Relaxed point defects in Sr2MnSi2O7 (P-421m)

Each is one defect in a periodic cell, named by the atoms that it adds and removes. Nearby atoms may have rearranged, and its site needn't be the most stable one. Unless it was free, the lattice is the bulk crystal's, which may come from another functional.

One interstitial O atom (Mn2O15Si4Sr4), relaxed in r2SCAN+U with the lattice free:
25
Lattice="0.0237 0.0178 5.1232 8.1498 0.1578 5.1606 0.1639 7.9825 5.1512" pbc="T T T"
O 0.758 1.501 4.212
O 2.595 3.403 4.325
Si 1.16 2.884 4.966
O 1.442 6.115 5.022
Si 5.329 1.093 5.349
Mn 4.138 4.06 5.254
Mn 0.341 7.607 5.257
O 6.746 0.714 6.095
O 4.869 2.527 6.06
O 3.618 5.619 6.152
O 1.911 7.919 6.328
O 1.21 2.983 6.562
Sr 7.029 2.678 7.692
Sr 1.482 5.431 7.716
Sr 2.92 1.434 7.805
Sr 5.486 6.767 7.766
O 5.371 1.243 8.879
O 3.334 7.12 8.886
O 7.273 6.655 9.416
O 8.165 4.097 9.489
O 5.681 4.668 9.461
Si 7.093 5.191 10.132
Si 2.986 6.985 10.474
O 4.363 8.021 11.051
O 7.112 5.182 11.729
